Relaxed structures: amorphous SiO2/HfO2 with an oxide layer of 75% W and 25% Te

Each slab has the added oxide between SiO2 below and HfO2 above. Learned potentials melted, quenched and relaxed it. DFT then relaxed only its middle, for up to 12 steps.

A slab (Hf24O118Si24Te2W6), relaxed in r2SCAN:
174
Lattice="10.5 0 0 0 10.5 0 0 0 31" pbc="T T F"
O 3.003 5.303 5.405
O 2.218 7.992 5.439
O 0.328 6.162 5.638
O 0.389 10.054 5.675
Si 1.937 6.441 5.943
O 3.007 0.001 5.968
O 3.948 2.685 5.959
O 8.006 0.011 6.096
O 5.602 4.932 6.185
O 9.13 8.247 6.164
Si 1.809 9.397 6.201
Si 4.059 4.326 6.251
O 8.254 5.712 6.403
Si 9.542 6.713 6.516
Si 9.46 9.825 6.459
Si 3.913 1.186 6.678
O 5.473 0.71 6.834
Si 6.841 5.403 7.183
Si 6.946 0.243 7.34
O 2.064 6.485 7.569
O 3.537 4.511 7.732
O 1.465 8.93 7.763
O 9.767 10.467 7.949
O 6.519 6.773 8.006
O 10.076 6.903 8.043
O 3.166 1.264 8.123
O 7.048 4.171 8.238
O 6.835 9.361 8.21
O 7.665 1.368 8.291
Si 1.074 7.456 8.404
Si 9.141 1.09 8.965
Si 6.793 7.977 9.065
O 10.055 2.446 9.201
Si 3.38 4.435 9.3
Si 3.045 0.673 9.63
O 2.045 3.55 9.588
O 4.758 3.731 9.683
Si 6.352 3.676 9.667
O 3.641 9.671 9.667
O 1.165 7.387 9.995
O 8.075 7.755 10.039
O 5.539 7.945 10.046
O 3.426 5.855 10.065
Si 0.525 3.405 10.159
O 1.564 0.608 10.304
O 8.84 0.405 10.38
O 6.484 2.178 10.373
O 0.083 4.939 10.472
O 3.894 1.558 10.692
O 6.885 4.775 10.724
Si 4.601 9.001 10.789
Si 0.644 6.337 11.145
Si 5.377 1.365 11.299
O 5.522 10.227 11.385
O 0.569 2.628 11.583
Si 3.525 6.391 11.61
Si 8.384 7.655 11.652
Si 1.066 1.102 11.774
O 9.876 7.043 11.85
O 3.763 8.009 11.767
Si 8.793 0.16 11.969
O 1.969 6.108 12.103
Si 6.445 5.329 12.179
O 4.833 5.622 12.272
O 8.253 9.165 12.261
O 10.367 0.183 12.388
O 7.298 6.687 12.399
O 8.005 1.383 12.694
O 5.522 1.998 12.79
O 2.105 0.973 13.015
O 7.052 4.13 13.212
Si 6.955 2.418 13.416
O 9.199 7.614 14.637
W 1.181 0.751 14.674
O 10.354 1.827 14.692
O 7.259 2.45 14.997
O 4.019 4.428 14.977
O 3.861 10.167 15.014
O 0.524 9.66 15.181
Hf 7.973 4.452 15.437
O 9.792 5.046 15.476
O 8.503 10.219 15.739
O 6.853 5.863 15.927
O 2.202 1.4 15.952
W 9.479 8.529 16.032
O 5.536 8.512 16.492
W 3.526 4.715 16.598
W 4.307 9.796 16.629
O 1.881 5.455 16.695
O 5.917 0.585 16.769
Te 7.697 0.992 16.883
O 0.264 7.69 17.079
O 8.17 7.966 17.13
O 2.937 8.656 17.092
O 8.405 3.93 17.333
Hf 0.027 4.894 17.309
O 4.634 5.871 17.432
O 3.49 3.191 17.516
O 0.649 3.109 17.596
Hf 6.393 7.001 17.563
Hf 1.923 1.687 18.008
O 0.84 10.47 18.03
O 3.7 0.342 18.161
O 8.104 10.29 18.429
Hf 1.495 8.654 18.476
O 7.303 5.741 18.84
W 7.989 4.1 19.244
O 9.828 5.42 19.198
O 9.151 2.65 19.428
O 5.908 7.81 19.422
O 6.396 3.338 19.505
O 2.702 7.205 19.614
O 9.989 8.302 19.735
O 2.51 1.924 19.912
W 8.885 9.706 19.961
O 5.713 0.932 20.119
O 2.345 4.728 20.123
Te 4.029 5.501 20.115
Hf 3.879 0.33 20.313
O 2.055 9.591 20.294
O 9.823 0.481 20.626
O 8.305 4.336 21.109
Hf 9.751 5.918 21.159
O 7.598 9.432 21.151
Hf 5.912 2.447 21.346
Hf 6.161 7.995 21.341
Hf 9.586 2.514 21.44
O 4.41 4.002 21.36
Hf 2.575 8.078 21.435
O 4.384 9.202 21.432
Hf 2.289 3.159 21.503
O 0.349 4.179 21.532
O 4.257 6.681 21.75
O 7.815 6.804 21.807
O 0.861 6.91 21.88
O 4.078 1.589 21.952
O 0.884 1.748 22.007
O 7.734 1.777 21.951
O 2.521 2.829 23.58
O 6.018 2.829 23.576
O 9.519 2.831 23.577
O 2.522 8.076 23.564
O 6.025 8.08 23.563
O 9.528 8.077 23.561
O 2.523 0.301 23.768
O 6.022 0.303 23.771
O 9.524 0.303 23.765
O 2.525 5.547 23.763
O 6.023 5.55 23.756
O 9.523 5.549 23.761
Hf 0.775 6.664 24.044
Hf 4.274 6.666 24.042
Hf 7.774 6.667 24.041
Hf 0.773 1.417 24.059
Hf 4.272 1.418 24.064
Hf 7.774 1.418 24.06
Hf 9.525 9.326 25.149
Hf 2.524 4.082 25.162
Hf 6.022 4.085 25.157
Hf 9.521 4.083 25.159
Hf 2.523 9.325 25.151
Hf 6.024 9.327 25.153
O 0.769 2.784 25.534
O 4.274 2.787 25.537
O 7.771 2.789 25.533
O 0.773 8.028 25.519
O 4.277 8.033 25.515
O 7.776 8.034 25.515
O 0.773 5.226 25.577
O 4.274 5.231 25.577
O 7.77 5.232 25.576
O 0.773 10.47 25.581
O 4.27 10.474 25.586
O 7.776 10.475 25.581

A slab (Hf24O118Si24Te2W6), relaxed in r2SCAN:
174
Lattice="10.5 0 0 0 10.5 0 0 0 30" pbc="T T F"
O 5.545 3.432 5.021
O 0.218 3.483 5.016
O 7.656 1.917 5.09
O 2.867 2.865 5.054
O 0.972 0.906 5.153
O 0.403 8.743 5.21
O 8.999 10.304 5.209
O 10.279 6.094 5.327
O 8.203 4.44 5.426
Si 1.363 2.436 5.543
Si 7.058 3.302 5.638
O 2.228 7.192 5.739
Si 0.024 10.211 5.731
Si 9.795 4.607 5.777
Si 4.264 2.882 5.901
Si 0.621 7.326 5.95
Si 7.805 0.562 5.955
O 6.435 10.212 5.95
O 4.045 9.175 6.2
O 4.459 1.349 6.429
Si 3.308 7.849 6.748
Si 5.028 10.358 6.733
O 4.31 6.599 7.038
O 1.403 2.57 7.165
O 6.815 3.069 7.209
O 4.238 3.925 7.158
O 10.083 4.404 7.388
O 0.079 10.281 7.369
O 8.265 0.832 7.5
O 0.199 7.421 7.534
O 2.075 5.135 7.57
Si 3.682 5.298 7.792
Si 1.043 3.939 7.965
O 2.537 8.238 8.137
O 5.268 10.115 8.312
Si 9.358 0.05 8.421
Si 6.652 3.447 8.739
Si 1.16 7.72 8.824
O 8.766 9.17 8.922
O 6.484 5.039 9.049
O 3.743 5.362 9.423
O 5.412 2.691 9.463
O 7.996 2.964 9.49
O 0.708 3.461 9.457
O 10.023 0.993 9.583
O 1.331 6.385 9.775
O 7.942 6.979 9.908
O 0.719 8.847 9.911
Si 5.336 9.805 9.891
Si 8.132 8.537 10.247
O 4.401 8.543 10.256
Si 0.21 2.215 10.414
Si 6.986 5.793 10.405
Si 2.591 5.698 10.54
O 6.778 9.366 10.462
O 4.902 0.549 10.803
Si 5.321 2.092 10.974
Si 8.061 3.159 11.105
O 1.596 1.939 11.229
O 5.79 6.46 11.265
O 7.763 4.743 11.372
O 9.566 2.73 11.481
O 2.176 4.464 11.462
Si 4.6 7.517 11.486
O 3.186 6.771 11.59
O 9.004 8.662 11.597
O 6.779 2.316 11.693
O 4.128 2.769 11.813
Te 0.424 8.665 11.856
Si 2.537 2.988 12.023
O 0.558 10.342 12.387
O 4.835 8.302 12.896
O 2.251 2.957 13.61
O 2.831 7.096 14.379
O 2.819 9.848 14.363
W 4.014 8.664 14.537
O 9.393 3.153 14.75
Si 2.571 3.126 15.167
O 5.338 9.574 15.439
O 3.171 4.628 15.482
O 3.647 1.993 15.65
O 8.691 5.385 15.949
O 0.787 5.481 15.87
W 2.466 6.283 16.043
O 1.223 2.982 16.065
W 10.072 3.936 16.087
O 3.992 7.734 16.29
O 5.99 4.861 16.512
O 1.34 7.856 16.495
O 6.766 7.458 16.916
O 6.05 2.12 17.041
W 7.318 5.758 17.063
W 4.419 1.793 17.336
Hf 5.409 8.907 17.369
O 10.215 9.847 17.436
O 9.314 3.358 17.603
O 2.912 6.186 17.779
O 3.97 10.479 17.755
O 9.549 7.086 17.882
W 0.371 8.358 17.948
O 3.63 3.235 18.008
O 6.759 10.182 18.001
O 7.489 5.364 18.857
O 1.947 8.59 19.167
Te 8.105 10.281 19.321
O 4.654 8.402 19.419
O 7.489 1.659 19.534
O 4.782 1.534 19.607
O 10.124 1.705 19.628
O 7.401 8.331 19.605
O 2.294 1.476 19.718
Hf 8.899 3.191 19.752
O 2.135 4.891 19.756
O 4.656 5.037 19.774
O 9.872 5.03 19.806
Hf 3.307 6.593 19.809
O 10.023 8.428 19.783
Hf 3.414 10.299 19.891
Hf 8.778 6.784 19.959
Hf 3.315 3.262 20.077
O 7.097 10.274 21.049
Hf 6.119 1.645 21.114
O 7.203 3.47 21.076
Hf 5.987 8.417 21.13
Hf 0.77 1.435 21.2
Hf 0.771 4.966 21.257
Hf 5.974 5.037 21.253
O 7.187 6.623 21.317
O 1.927 6.843 21.262
Hf 0.786 8.587 21.304
O 2.038 10.145 21.356
O 4.67 10.176 21.538
O 1.905 3.205 21.552
O 4.621 6.84 21.607
O 4.691 3.217 21.668
O 9.877 3.243 21.656
O 9.903 6.767 21.706
O 10.018 10.265 21.73
O 0.565 1.504 23.326
O 5.814 1.503 23.325
O 0.567 5.005 23.328
O 5.816 5.005 23.327
O 0.566 8.504 23.326
O 5.816 8.504 23.327
O 3.287 1.502 23.521
O 8.538 1.502 23.52
O 3.287 5 23.522
O 8.538 5.001 23.522
O 3.288 8.499 23.522
O 8.537 8.501 23.522
Hf 4.401 3.251 23.81
Hf 9.653 3.25 23.81
Hf 4.402 6.751 23.811
Hf 9.652 6.752 23.81
Hf 4.401 10.251 23.809
Hf 9.651 10.251 23.809
Hf 1.815 1.5 24.91
Hf 7.065 1.5 24.91
Hf 1.815 4.999 24.913
Hf 7.066 4.999 24.912
Hf 1.816 8.498 24.912
Hf 7.066 8.499 24.91
O 2.961 3.25 25.336
O 8.211 3.249 25.334
O 0.519 3.253 25.284
O 5.77 3.253 25.282
O 2.96 6.747 25.335
O 8.21 6.749 25.334
O 0.519 6.755 25.286
O 5.769 6.754 25.285
O 2.961 10.249 25.332
O 8.211 10.249 25.333
O 0.52 10.253 25.283
O 5.769 10.255 25.283

A slab (Hf24O118Si24Te2W6), relaxed in r2SCAN:
174
Lattice="10.5 0 0 0 10.5 0 0 0 31" pbc="T T F"
O 1.528 5.65 5.497
O 10.086 7.745 5.596
O 4.692 8.739 5.638
O 2.846 0.21 5.745
O 2.357 2.89 5.698
O 7.409 8.107 5.684
O 0.362 1.265 5.772
O 3.949 4.829 6.122
O 2.122 8.178 6.117
Si 0.961 7.053 6.178
O 8.904 10.155 6.166
Si 1.901 1.433 6.26
Si 2.369 4.428 6.252
Si 8.849 8.543 6.317
Si 3.306 9.261 6.344
O 8.444 2.309 6.397
O 6.804 4.389 6.41
Si 5.981 8.136 6.448
Si 9.491 1.085 6.617
Si 5.364 5.053 6.891
O 5.612 6.641 6.931
Si 8.04 3.655 7.221
O 9.398 4.539 7.473
O 1.598 4.3 7.707
O 0.579 6.617 7.695
O 6.166 9.104 7.756
O 1.927 1.31 7.893
O 8.875 8.168 7.891
O 3.611 9.394 7.944
O 9.86 1.13 8.205
Si 0.256 5.11 8.211
O 5.057 4.369 8.322
O 7.438 3.297 8.698
Si 4.966 9.235 8.834
Si 0.757 1.27 9.009
O 7.269 6.008 9.008
Si 8.199 7.386 9.182
Si 6.492 4.53 9.251
O 0 5.046 9.756
O 4.66 7.928 9.793
O 0.925 10.342 9.848
O 5.277 10.483 9.811
O 0.867 2.572 9.989
O 9.462 7.131 10.098
O 7.406 8.45 10.156
O 6.294 4.307 10.825
Si 0.021 6.199 10.955
Si 0.566 9.513 11.205
O 3.077 3.161 11.26
Si 1.457 3.429 11.281
O 0.831 7.84 11.339
Si 5.563 0.018 11.412
Si 4.569 7.734 11.402
O 9.494 9.678 11.496
O 1.321 5.078 11.604
Si 8.028 9.034 11.56
O 5.128 1.479 11.904
O 5.477 6.498 11.895
O 3.132 7.236 11.921
O 7.092 10.314 11.882
O 4.816 9.203 12.057
O 9.562 5.827 12.229
Si 5.937 4.989 12.252
Si 4.074 2.588 12.401
O 1.399 10.342 12.368
O 0.862 2.54 12.54
O 7.957 7.886 12.727
O 4.933 3.892 12.951
Si 1.562 1.237 13.226
O 7.202 5.304 13.249
Si 8.429 6.404 13.2
Te 1.932 6.958 13.303
O 3.128 1.715 13.431
O 3.106 5.752 14.227
O 2.525 8.421 14.366
O 0.907 0.919 14.679
O 9.147 6.492 14.67
O 9.567 3.657 15.391
O 6.502 2.876 15.539
O 2.595 3.349 15.695
O 0.985 5.629 15.716
O 4.362 9.538 15.765
O 8.954 0.661 15.948
W 2.759 5.045 15.979
O 4.728 5.16 15.998
W 9.648 5.218 16.026
O 0.894 9.272 16.201
W 0.103 0.517 16.337
Te 5.511 0.503 16.349
W 2.726 8.774 16.286
W 6.275 4.338 16.418
O 7.682 5.441 16.372
O 2.96 7.102 16.722
O 4.103 1.511 17.076
O 0.803 1.965 17.129
O 2.724 4.711 17.817
O 9.887 5.06 17.798
O 6.302 10.264 17.833
O 2.837 9.573 17.887
Hf 2.617 2.528 18.033
O 6.122 3.908 18.118
O 10.138 10.404 18.244
O 1.982 1.215 19.438
O 3.974 3.181 19.446
O 1.21 3.586 19.57
O 8.325 8.785 19.557
O 8.261 3.576 19.704
O 8.149 6.068 19.698
O 4.733 8.711 19.657
O 4.712 0.706 19.825
O 4.724 5.838 19.798
O 1.194 6.156 19.797
O 8.208 0.707 19.858
Hf 9.962 4.77 19.939
O 1.032 9.155 19.928
W 9.745 9.915 19.936
Hf 3.05 9.951 19.948
Hf 6.366 10.021 19.943
Hf 6.572 4.809 19.959
Hf 2.876 4.87 20.058
Hf 4.562 2.144 21.211
Hf 1.286 2.194 21.176
Hf 8.153 2.211 21.193
O 6.294 3.287 21.24
Hf 4.715 7.37 21.195
Hf 8.166 7.37 21.234
Hf 1.166 7.504 21.267
O 10.142 0.665 21.382
O 9.997 3.238 21.418
O 2.959 8.518 21.413
O 6.495 8.538 21.387
O 9.825 8.582 21.47
O 2.874 3.405 21.606
O 9.903 6.01 21.649
O 2.912 0.753 21.702
O 6.438 0.793 21.666
O 6.482 6.009 21.686
O 2.945 6.079 21.704
O 1.188 1.91 23.334
O 4.689 1.908 23.336
O 8.192 1.911 23.335
O 1.192 7.158 23.333
O 4.69 7.158 23.331
O 8.19 7.16 23.333
O 1.194 4.632 23.529
O 4.692 4.632 23.53
O 8.192 4.633 23.529
O 1.196 9.883 23.531
O 4.692 9.882 23.531
O 8.192 9.884 23.53
Hf 2.945 0.497 23.821
Hf 6.442 0.497 23.82
Hf 9.944 0.497 23.818
Hf 2.943 5.747 23.817
Hf 6.442 5.747 23.817
Hf 9.943 5.747 23.816
Hf 1.193 3.16 24.918
Hf 4.693 3.161 24.92
Hf 8.193 3.161 24.918
Hf 1.194 8.41 24.917
Hf 4.692 8.409 24.918
Hf 8.191 8.411 24.917
O 2.94 1.869 25.29
O 6.442 1.868 25.29
O 9.943 1.865 25.29
O 2.943 4.31 25.347
O 6.443 4.309 25.344
O 9.943 4.306 25.341
O 2.944 7.118 25.287
O 6.441 7.117 25.288
O 9.941 7.115 25.288
O 2.943 9.559 25.349
O 6.442 9.558 25.346
O 9.943 9.555 25.341

A slab (Hf24O118Si24Te2W6), relaxed in r2SCAN:
174
Lattice="10.5 0 0 0 10.5 0 0 0 31" pbc="T T F"
O 2.196 9.582 5.429
O 3.457 1.497 5.568
O 4.907 9.695 5.587
O 2.229 6.995 5.714
O 3.56 4.339 5.811
O 10.252 8.343 5.944
Si 3.481 10.419 5.999
Si 1.383 8.343 6.148
O 7.583 8.795 6.199
Si 3.714 2.834 6.498
Si 2.72 5.62 6.478
O 10.402 2.577 6.709
Si 6.082 9.27 6.664
O 9.355 0.16 6.784
O 1.267 4.969 6.798
Si 9.071 9.065 6.855
O 5.261 2.635 7.018
O 6.335 0.138 7.479
Si 0.986 3.529 7.473
O 5.471 8.047 7.528
Si 9.438 1.567 7.565
O 2.467 2.821 7.595
O 3.37 10.364 7.639
O 7.912 2.169 7.718
O 3.667 6.087 7.724
Si 6.341 1.71 7.834
O 1.453 8.596 7.754
O 9.073 8.654 8.444
Si 4.519 7.212 8.537
Si 2.511 9.425 8.657
O 0.241 3.894 8.846
O 10.253 1.353 8.959
O 9.43 6.233 9.184
O 3.45 8.221 9.248
O 6.024 1.745 9.464
Si 8.83 7.648 9.649
O 5.219 6.522 9.839
O 1.882 10.36 9.769
Si 10.034 4.893 9.891
O 7.275 7.898 9.976
Si 0.626 0.795 10.161
O 8.789 4.215 10.738
O 10.094 10.351 10.919
Si 5.909 1.254 11.008
O 0.666 5.308 10.966
Si 6.247 7.13 10.955
O 1.186 2.005 11.06
O 9.557 7.857 11.068
O 4.961 10.407 11.053
O 7.347 1.085 11.79
O 7.082 6.008 11.753
O 5.194 2.402 11.923
Si 9.88 9.149 11.951
Si 8.144 4.84 12.116
O 5.622 8.145 12.074
O 3.114 8.392 12.133
Si 4.46 9.307 12.167
Si 0.89 2.203 12.65
Si 0.55 5.226 12.581
O 9.832 1.734 12.794
O 0.681 8.81 12.766
Si 8.474 0.826 12.949
O 8.689 9.7 12.883
O 7.229 3.779 12.96
O 4.458 4.734 13.019
O 9.443 5.387 12.953
O 1.038 3.757 13.07
O 1.51 6.374 13.186
Si 1.949 7.943 13.197
O 2.041 1.337 13.401
W 5.421 3.441 13.498
O 4.27 10.225 13.52
Si 3.336 0.869 14.259
O 4.333 2.159 14.422
O 8.104 1.11 14.515
O 2.341 8.413 14.685
O 0.145 10.385 14.79
O 7.456 7.097 15.242
O 5.896 4.116 15.25
O 4.827 6.491 15.601
Te 5.8 8.034 15.569
O 2.789 0.256 15.685
O 0.069 8.017 15.718
W 9.54 0.929 15.821
O 10.334 2.437 15.789
O 9.571 5.464 16.048
W 1.466 9.432 16.13
W 9.105 7.098 16.178
O 3.157 4.469 16.366
O 8.111 9.474 16.361
W 4.899 4.661 16.741
O 0.277 10.422 17.133
O 8.451 1.182 17.354
O 6.01 8.415 17.43
O 2.05 8.486 17.499
Te 1.504 4.319 17.642
O 5.269 3.223 17.697
O 5.922 0.579 17.913
O 2.124 2.61 17.945
O 8.9 7.338 17.898
W 7.355 10.085 17.915
O 5.277 5.851 18.046
O 2.526 5.531 18.685
O 7.267 8.719 19.445
O 8.087 0.364 19.474
O 3.743 0.76 19.539
O 0.251 3.509 19.541
Hf 5.692 7.276 19.513
Hf 5.407 2.119 19.63
O 0.206 6.137 19.599
O 3.855 8.225 19.642
O 0.371 0.945 19.717
O 7.339 3.066 19.705
O 7.408 6.107 19.704
Hf 1.911 7.375 19.701
O 0.275 8.621 19.698
O 3.813 3.297 19.821
Hf 2.127 1.975 19.949
Hf 9.188 2.055 20.013
Hf 9.098 7.236 20.015
O 5.305 5.844 20.918
O 5.736 0.606 21.007
Hf 3.872 9.819 21.04
Hf 7.289 4.606 21.104
Hf 3.752 4.661 21.243
Hf 0.329 4.77 21.159
O 2.142 5.901 21.233
Hf 7.377 9.943 21.221
Hf 0.369 10.002 21.172
O 2.164 0.514 21.436
O 9.074 5.812 21.494
O 2.097 8.537 21.509
O 5.674 8.562 21.521
O 9.105 0.684 21.571
O 1.98 3.299 21.601
O 5.6 3.342 21.6
O 9.107 3.342 21.592
O 9.009 8.567 21.588
O 0.335 4.442 23.269
O 3.834 4.441 23.271
O 7.337 4.443 23.27
O 0.335 9.69 23.252
O 3.832 9.689 23.251
O 7.334 9.69 23.253
O 0.337 1.919 23.46
O 3.839 1.916 23.46
O 7.338 1.919 23.462
O 0.335 7.164 23.452
O 3.836 7.164 23.454
O 7.336 7.164 23.453
Hf 2.086 8.281 23.736
Hf 5.586 8.281 23.736
Hf 9.086 8.28 23.736
Hf 2.088 3.033 23.756
Hf 5.587 3.033 23.757
Hf 9.087 3.034 23.756
Hf 0.337 0.444 24.839
Hf 3.837 0.443 24.839
Hf 7.338 0.444 24.84
Hf 0.336 5.7 24.849
Hf 3.836 5.701 24.85
Hf 7.335 5.701 24.85
O 2.084 4.408 25.225
O 5.586 4.409 25.224
O 9.085 4.408 25.225
O 2.087 9.656 25.204
O 5.585 9.655 25.203
O 9.089 9.653 25.204
O 2.087 1.594 25.276
O 5.589 1.593 25.278
O 9.087 1.593 25.278
O 9.085 6.85 25.271
O 2.085 6.85 25.269
O 5.586 6.851 25.271

A slab (Hf24O118Si24Te2W6), relaxed in r2SCAN:
174
Lattice="10.5 0 0 0 10.5 0 0 0 31" pbc="T T F"
O 2.8 1.732 5.38
O 3.78 4.45 5.473
O 2.109 9.531 5.612
O 5.702 6.305 5.728
O 2.849 6.98 5.805
Si 4.111 5.93 6.124
Si 3.501 2.99 6.162
O 8.087 7.658 6.198
Si 2.239 0.499 6.311
O 0.204 7.961 6.51
Si 1.842 8.138 6.454
O 8.111 5.045 6.601
Si 7.133 6.383 6.6
O 0.777 1.049 6.737
O 4.866 2.257 6.652
O 9.102 10.183 6.715
O 8.94 2.442 7.025
Si 9.228 8.556 6.968
Si 9.775 1.052 7.325
O 2.535 3.349 7.427
O 3.264 0.193 7.592
Si 8.142 3.76 7.626
O 4.159 5.885 7.748
O 6.579 3.515 7.904
O 2.259 8.384 8.023
Si 5.511 2.351 8.127
O 6.653 6.576 8.142
O 4.837 8.443 8.156
Si 3.508 9.333 8.486
Si 5.133 6.892 8.591
O 8.918 8.432 8.558
O 6.283 1.079 8.772
O 9.939 0.973 8.944
Si 2.794 3.078 8.996
O 8.663 4.085 9.137
O 4.367 2.756 9.195
O 1.96 1.788 9.618
O 0.274 3.494 9.745
O 2.59 4.488 9.776
Si 0.366 1.886 10.009
O 3.493 9.81 9.996
Si 8.509 8.581 10.122
O 4.998 6.711 10.169
Si 6.842 0.816 10.284
O 0.543 6.2 10.303
O 7.867 10.064 10.336
Si 1.139 4.697 10.409
Si 7.922 3.816 10.555
O 7.493 7.424 10.621
O 7.503 2.242 10.742
O 6.671 4.813 10.685
Si 6.337 6.364 11.036
O 9.823 8.387 11.081
O 5.592 0.417 11.24
Si 4.152 10.214 11.404
O 10.457 1.62 11.595
Si 0.289 7.197 11.595
O 8.949 4.238 11.716
O 1.161 4.375 11.994
O 1.691 7.822 12.092
O 3.135 0.677 12.218
O 4.211 8.816 12.235
O 5.977 6.445 12.577
Si 10.188 4.623 12.667
O 10.155 6.257 12.818
Si 2.95 8.198 13.051
Si 10.356 1.853 13.244
Si 2.632 0.502 13.761
O 10.199 3.425 13.765
O 1.19 1.232 13.913
O 9.022 1.177 13.93
O 3.426 6.894 13.881
O 2.44 9.398 14.052
Hf 5.272 5.804 14.248
O 4.683 3.69 14.253
O 3.776 1.124 14.71
O 7.179 4.841 14.708
O 8.173 9.44 15.204
O 6.403 1.463 15.266
W 8.101 0.615 15.495
O 5.839 7.139 15.501
W 4.813 2.523 15.573
Te 2.272 6.551 15.937
O 3.85 5.479 15.981
O 9.586 5.665 16.005
W 8.054 4.941 16.277
O 9.29 1.06 16.733
O 3.375 2.577 16.748
O 5.75 3.591 16.729
O 3.229 7.833 16.895
Hf 5.035 6.753 17.247
O 8.25 3.443 17.335
O 6.995 10.427 17.332
O 7.06 5.915 17.414
O 1.846 5.665 17.58
O 1.09 1.568 18.288
O 3.097 0.198 18.354
Te 1.043 10.141 18.446
O 5.328 8.31 18.582
W 3.224 2.007 18.663
O 4.99 2.188 18.679
O 10.498 4.011 18.675
W 6.827 9.383 18.742
Hf 9.512 2.174 18.751
Hf 6.435 3.811 18.794
O 4.953 5.577 18.925
O 8.143 8.223 18.855
O 0.032 6.869 18.979
O 9.73 0.089 19.241
O 2.571 3.704 19.237
W 1.023 5.391 19.228
O 7.568 2.203 19.504
O 7.679 4.96 19.856
O 1.483 9.84 20.233
O 6.622 10.335 20.205
O 2.498 5.803 20.437
Hf 8.851 6.912 20.462
Hf 4.673 7.019 20.501
O 3.149 1.783 20.559
O 10.075 2.165 20.688
O 5.566 3.448 20.844
O 10.371 5.358 20.842
O 6.598 7.04 20.849
O 3.891 8.703 21.085
Hf 3.205 3.981 21.274
O 9.56 8.515 21.262
Hf 6.771 1.657 21.39
Hf 10.103 10.421 21.434
Hf 3.191 10.453 21.644
Hf 6.735 4.981 21.716
Hf 9.972 3.74 21.943
O 7.946 3.284 22.04
O 1.513 3.621 22.031
O 4.7 5.641 22.012
O 8.372 0.687 22.163
O 4.954 0.894 22.169
O 1.347 0.559 22.291
O 8.457 5.935 22.254
O 3.126 4.703 23.83
O 6.626 4.702 23.832
O 10.125 4.704 23.834
O 3.126 9.951 23.831
O 6.625 9.952 23.832
O 10.124 9.953 23.83
O 3.126 1.979 24.027
O 6.626 1.98 24.029
O 10.126 1.98 24.028
O 3.126 7.23 24.029
O 6.627 7.229 24.028
O 10.127 7.231 24.025
Hf 1.375 0.867 24.313
Hf 4.876 0.866 24.315
Hf 8.375 0.868 24.315
Hf 1.375 6.117 24.316
Hf 4.876 6.117 24.316
Hf 8.376 6.117 24.316
Hf 3.126 3.453 25.414
Hf 6.626 3.454 25.416
Hf 10.126 3.453 25.416
Hf 3.126 8.703 25.416
Hf 6.628 8.702 25.415
Hf 10.126 8.702 25.414
O 1.375 2.306 25.839
O 4.876 2.307 25.84
O 8.376 2.308 25.841
O 1.379 4.747 25.788
O 4.872 4.747 25.789
O 8.373 4.749 25.79
O 1.375 7.557 25.84
O 4.877 7.557 25.84
O 8.379 7.556 25.841
O 1.374 9.997 25.786
O 4.875 9.997 25.789
O 8.375 9.997 25.788
